Relaxed structures: amorphous Co66B24Si10

A learned potential made each cell by melting and quenching, and DFT then relaxed it at 0 K.

A cell of the glass, with its volume free (24 B, 66 Co and 10 Si atoms), relaxed in r2SCAN:
100
Lattice="9.8421 0 0 0 9.8421 0 0 0 9.8421" pbc="T T T"
B 8.13 2.829 0.006
Si 7.978 9.115 0.016
Si 1.847 0.78 0.35
B 8.637 6.738 0.556
Co 0.289 8.554 0.597
Co 7.024 1.223 0.675
Co 3.903 3.855 0.67
Co 9.553 3.882 1.135
Co 5.819 5.311 1.059
Si 1.846 4.955 1.178
B 5.223 2.296 1.279
Co 2.25 7.393 1.259
Co 7.073 3.463 1.6
Si 5.5 7.855 1.576
Co 4.871 0.241 1.719
B 8.612 2.179 1.824
Co 3.841 5.86 2.018
Co 0.206 6.489 2.003
B 6.818 9.605 2.023
Co 8.963 0.23 2.064
Co 3.192 1.98 2.159
Co 7.907 5.572 2.215
Co 7.83 7.883 2.16
Co 1.991 9.602 2.337
Co 0.714 2.088 2.64
B 3.003 3.974 2.587
B 0.399 8.398 2.712
Co 5.015 3.637 2.877
Co 6.598 1.617 2.972
Co 3.874 8.156 3.104
B 3.686 0.242 3.353
B 6.736 4.452 3.371
Co 1.05 4.595 3.402
Co 5.733 6.35 3.387
Si 2.088 6.722 3.387
Co 8.691 3.72 3.537
B 0.541 0.287 3.703
B 2.268 3.07 3.941
Co 6.344 9.113 4.029
Co 8.602 1.421 4.14
B 7.416 7.288 4.082
Co 9.424 6.562 4.231
Co 8.916 8.814 4.212
Co 3.422 4.916 4.31
Co 4.73 1.631 4.445
Co 2.295 1.142 4.469
Co 1.702 8.595 4.659
Co 6.66 3.174 4.923
B 4.781 3.598 4.869
Co 7.446 5.47 4.949
B 6.62 1.169 5.058
Co 4.032 7.014 5.111
Co 0.504 2.696 5.259
B 1.687 4.275 5.304
B 6.042 6.805 5.41
Co 4.08 9.325 5.372
Co 1.576 6.198 5.455
B 7.912 0.033 5.593
Co 0.304 0.428 5.869
Co 3.185 3.131 5.911
Co 9.395 4.718 5.944
Co 7.615 7.893 6.019
B 3.475 1.272 6.171
Co 5.325 4.965 6.178
Si 0.065 8.003 6.225
B 2.229 9.827 6.351
Co 8.107 1.91 6.456
Co 6.16 9.757 6.689
Co 5.308 2.245 6.86
Si 3.333 5.612 6.925
Co 2.785 7.952 7.036
Si 7.169 3.811 7.26
Co 7.274 6.011 7.348
Co 5.263 7.461 7.297
Co 1.503 4.236 7.401
B 9.713 1.415 7.593
Co 1.878 1.705 7.62
Co 1.046 6.524 7.564
Co 8.492 9.638 7.588
Si 4.06 9.829 7.7
B 9.188 5.324 7.892
B 7.027 8.258 7.976
Co 0.978 9.268 8.124
Co 3.703 3.557 8.196
Si 6.869 1.287 8.347
Co 9.392 3.3 8.3
Co 8.903 7.433 8.426
Co 5.288 5.35 8.634
B 1.574 7.585 9.113
Co 3.019 6.123 9.164
Co 5.944 3.165 9.307
Co 5.588 9.23 9.251
B 4.696 7.241 9.426
Co 4.003 1.519 9.485
Co 7.835 4.911 9.469
Co 3.175 8.8 9.535
Co 9.488 1.208 9.615
Co 0.383 5.75 9.58
Co 6.761 7.121 9.641
Co 1.73 3.024 9.702

A cell of the glass, with its volume free (24 B, 66 Co and 10 Si atoms), relaxed in r2SCAN:
100
Lattice="9.8529 0 0 0 9.8529 0 0 0 9.8529" pbc="T T T"
Si 4.295 9.667 0.037
B 6.976 2.053 0.076
B 6.489 5.193 0.186
Co 8.112 3.831 0.296
Co 0.8 6.777 0.257
Co 3.495 2.031 0.366
Co 5.533 3.455 0.427
Co 8.756 1.208 0.562
Co 3.31 7.649 0.735
Co 6.554 0.06 0.814
B 2.556 5.853 0.796
Co 8.293 6.101 0.899
Co 6.071 7.218 0.976
Co 0.107 9.085 0.975
B 5.405 1.67 1.175
Co 2.426 9.757 1.284
Co 3.32 4.216 1.552
Co 0.643 4.534 1.621
B 9.357 2.771 1.718
Co 1.483 2.052 1.948
B 3.972 0.959 1.974
B 4.323 6.344 2.021
B 1.638 8.03 1.99
Co 7.25 2.447 2.088
Co 5.96 4.965 2.143
Co 4.715 8.814 2.206
Co 7.935 8.375 2.266
B 7.437 0.464 2.638
B 7.358 6.451 2.622
Co 9.779 6.979 2.607
Co 2.257 6.215 2.665
Co 9.327 0.76 2.838
Co 8.237 4.619 2.841
B 1.181 9.544 2.892
Co 4.114 2.75 3.132
Co 5.645 0.933 3.169
Co 5.742 7.128 3.535
B 3.702 7.249 3.497
Co 2.989 0.447 3.556
Si 2.151 4.014 3.571
Co 9.781 3 3.698
Co 4.256 5.231 3.918
Si 6.043 3.548 4.222
Co 0.3 5.363 4.18
Co 1.841 8.035 4.206
Co 7.729 1.867 4.347
Si 9.397 8.662 4.387
Co 7.161 9.143 4.417
B 2.697 2.138 4.489
Co 7.996 6.758 4.481
Si 4.737 9.119 4.458
Co 0.912 0.845 4.767
Co 8.133 4.272 5.174
B 6.371 0.83 5.283
Co 4.493 1.444 5.274
Co 2.266 5.707 5.329
B 6.283 7.576 5.428
Co 4.134 7.264 5.486
Co 1.502 3.24 5.655
Co 3.99 3.76 5.764
Co 5.978 5.534 5.873
Co 2.792 9.509 5.916
Si 9.23 2.475 6.018
Si 9.345 6.181 6.212
B 2.253 7.591 6.205
Co 8.337 0.394 6.265
B 2.796 1.8 6.261
Co 6.484 2.496 6.425
Co 0.526 8.669 6.482
Co 5.577 9.34 6.596
Co 7.755 7.924 6.903
B 2.052 4.607 6.999
B 5.489 7.252 7.033
B 4.484 2.22 7.134
Co 1.018 1.214 7.179
Co 3.78 5.667 7.342
Si 7.592 4.368 7.398
Co 0.098 4.163 7.527
Co 1.337 6.517 7.565
Co 3.644 7.977 7.807
Co 3.429 0.592 7.904
Co 2.676 2.927 7.92
Co 5.265 3.977 7.979
Co 8.266 2.215 8.196
Si 7.223 0.16 8.306
B 9.784 7.854 8.349
Co 8.834 6.138 8.427
Co 6.532 6.155 8.356
Co 9.425 9.809 8.483
Co 5.526 1.507 8.713
Co 5.749 8.357 8.786
Co 1.722 8.695 8.863
B 2.707 6.657 9.036
Co 1.987 4.775 9.142
B 3.769 3.792 9.389
Si 1.54 1.028 9.45
Co 0.427 2.913 9.578
B 9.851 4.927 9.557
Co 8.054 8.136 9.59
Co 4.47 5.641 9.753

A cell of the glass, with its volume free (24 B, 66 Co and 10 Si atoms), relaxed in r2SCAN:
100
Lattice="9.831 0 0 0 9.831 0 0 0 9.831" pbc="T T T"
Si 6.911 7.951 0.092
B 8.926 1.216 0.197
Co 6.582 5.603 0.191
Co 4.61 6.997 0.246
Co 6.844 1.456 0.274
Co 0.529 2.799 0.255
Co 4.312 4.422 0.295
Co 8.534 4.243 0.398
Co 3.251 9.363 0.52
Si 0.629 8.302 0.82
Co 8.419 9.358 1.23
Co 4.514 1.789 1.253
Co 8.697 6.663 1.419
Co 0.915 0.795 1.454
Co 6.406 3.571 1.505
Co 2.032 4.454 1.481
Co 2.371 7.102 1.578
Co 5.697 9.483 1.583
B 0.15 5.004 1.69
B 5.377 5.383 1.846
Co 8.485 2.113 1.89
B 6.383 1.667 2.185
B 0.251 3.286 2.236
Co 6.478 7.135 2.197
Si 2.487 2.34 2.267
Si 4.334 7.747 2.345
Co 4.392 3.706 2.837
Co 3.166 9.736 2.757
B 9.332 0.575 2.897
Co 8.51 4.499 2.937
Co 0.837 8.779 3.03
Co 0.701 6.341 3.138
B 6.478 4.735 3.221
Si 3.016 5.521 3.178
Co 7.319 0.422 3.408
Co 4.923 1.222 3.48
Co 8.414 8.022 3.544
B 7.504 6.244 3.695
Co 6.794 2.787 3.896
Co 1.249 3.895 3.869
Co 5.151 5.997 4.04
Co 1.588 1.238 4.08
Co 9.173 2.404 4.112
Co 3.007 7.606 4.131
Co 5.533 8.588 4.096
B 3.339 2.345 4.262
B 5.496 4.092 4.69
B 1.952 9.187 4.701
Co 9.301 0.123 4.785
B 5.89 0.527 5.04
Co 3.491 4.228 5.02
Co 9.557 5.486 5.095
B 7.348 9.199 5.142
Co 7.325 4.912 5.184
Co 0.528 7.793 5.281
Co 3.753 0.091 5.352
Si 2.062 6.001 5.43
Co 7.011 7.269 5.468
Co 5.052 2.3 5.625
B 0.621 2.098 5.673
Co 7.507 1.313 5.938
Si 4.717 7.234 5.958
Co 2.692 2.135 6.146
B 6.768 3.284 6.124
Co 8.883 3.315 6.27
Co 1.288 4.083 6.307
Co 1.14 0.187 6.357
Co 5.238 4.778 6.588
Co 2.635 8.037 6.559
Co 8.661 8.838 6.722
Co 5.934 9.265 6.755
B 9.285 1.149 6.895
B 3.182 4.315 6.952
Si 8.471 6.421 6.961
B 4.472 1.026 7.064
Co 0.928 6.313 7.396
B 0.818 8.376 7.468
Co 1.062 2.234 7.778
Co 6.245 2.187 7.798
Co 7.349 4.585 7.835
Co 3.665 6.068 7.948
Co 6.249 6.974 7.893
Co 2.746 0.324 7.98
Co 4.003 2.826 8.014
Si 9.743 4.335 8.199
Si 4.296 8.357 8.2
Co 8.508 2.297 8.425
B 5.4 5.204 8.55
Co 7.577 9.779 8.526
Co 2.182 4.242 8.73
Co 0.303 0.178 8.796
Co 9.155 7.775 8.849
Co 4.951 0.568 8.984
Co 2.097 7.772 8.979
B 8.39 5.972 9.129
B 6.898 3.422 9.384
B 5.288 2.699 9.56
Co 2.638 1.923 9.712
Co 0.656 5.906 9.827
B 2.743 5.892 9.828

A cell of the glass, with its volume free (24 B, 66 Co and 10 Si atoms), relaxed in r2SCAN:
100
Lattice="9.8138 0 0 0 9.8138 0 0 0 9.8138" pbc="T T T"
Co 2.462 1.879 0.021
Co 1.099 7.966 0.014
B 5.328 8.598 0.036
Co 7.072 3.155 0.126
B 9.183 9.218 0.303
Co 1.251 5.474 0.399
B 2.753 6.816 0.412
Co 7.358 8.257 0.375
Co 8.936 1.487 0.468
Co 5.263 4.636 0.733
Co 4.766 2.102 1.154
Co 3.553 8.532 1.241
Co 2.951 3.873 1.345
Co 5.485 7.007 1.323
B 3.193 0.632 1.39
B 6.947 1.508 1.417
Co 0.781 3.029 1.384
Si 9.053 4.69 1.447
Co 1.03 0.211 1.469
Co 5.841 9.596 1.744
Co 9.17 7.012 1.92
B 6.28 3.222 2.03
Co 3.544 5.904 1.995
Co 7.024 5.252 2.247
Co 8.37 0.012 2.269
Co 8.223 2.798 2.439
Co 1.8 7.408 2.38
B 9.792 1.6 2.524
Si 7.1 7.746 2.648
B 4.299 0.523 2.828
Co 2.576 1.98 2.795
Co 1.137 5.199 2.757
B 0.443 8.676 2.986
Co 4.603 3.815 3.07
Co 5.9 1.65 3.322
Co 4.588 8.207 3.417
Co 2.563 9.434 3.429
Si 5.24 6 3.538
B 0.247 6.772 3.798
Co 8.863 5.082 3.877
Co 0.449 3.052 3.996
Co 6.764 3.774 4.045
Si 2.563 4.018 3.979
Co 0.553 0.558 4.092
Co 8.755 8.335 4.196
Co 3.081 6.361 4.274
Co 6.532 9.296 4.291
Co 8.103 1.385 4.391
Co 7.091 6.534 4.605
Co 4.313 0.461 4.933
B 8.527 3.363 4.948
Co 1.315 7.982 4.917
B 3.285 8.406 5.133
B 6.254 1.258 5.316
Co 2.408 2.088 5.266
Co 1.137 5.43 5.25
Si 4.742 2.755 5.382
Co 5.506 4.922 5.612
B 7.601 4.853 5.576
Co 5.049 7.423 5.78
Co 9.19 6.728 5.971
Co 9.622 1.875 6.08
B 1.282 3.541 6.057
Si 7.289 8.142 6.142
Si 9.578 9.359 6.1
Co 3.244 4.375 6.156
Co 1.99 0.147 6.282
Co 7.124 2.93 6.347
Co 2.862 6.733 6.642
Co 7.575 0.489 6.708
Co 9.156 4.317 6.705
Si 3.985 9.238 7.011
B 4.575 5.761 7.127
Co 5.435 1.305 7.186
Co 7.07 6.067 7.204
Co 1.015 7.954 7.394
Co 3.511 2.581 7.725
Co 1.474 4.837 7.696
Co 1.121 2.452 7.81
Co 5.572 4.074 8.038
Co 5.988 8.578 7.956
B 2.519 0.8 8.11
Si 8.433 2.101 8.127
Co 8.538 8.508 8.125
B 7.638 4.222 8.164
Co 9.494 6.204 8.257
Co 0.608 0.278 8.639
B 1.965 6.617 8.571
Co 3.655 7.822 8.766
Co 3.497 5.281 8.863
Si 5.558 6.464 8.933
B 5.356 2.217 8.985
Co 4.282 0.368 9.188
Co 9.425 3.922 9.15
Co 6.8 0.699 9.251
B 1.813 3.704 9.339
B 4.019 3.371 9.484
Co 7.598 5.76 9.739
B 2.364 9.629 9.689
B 9.019 7.343 9.795
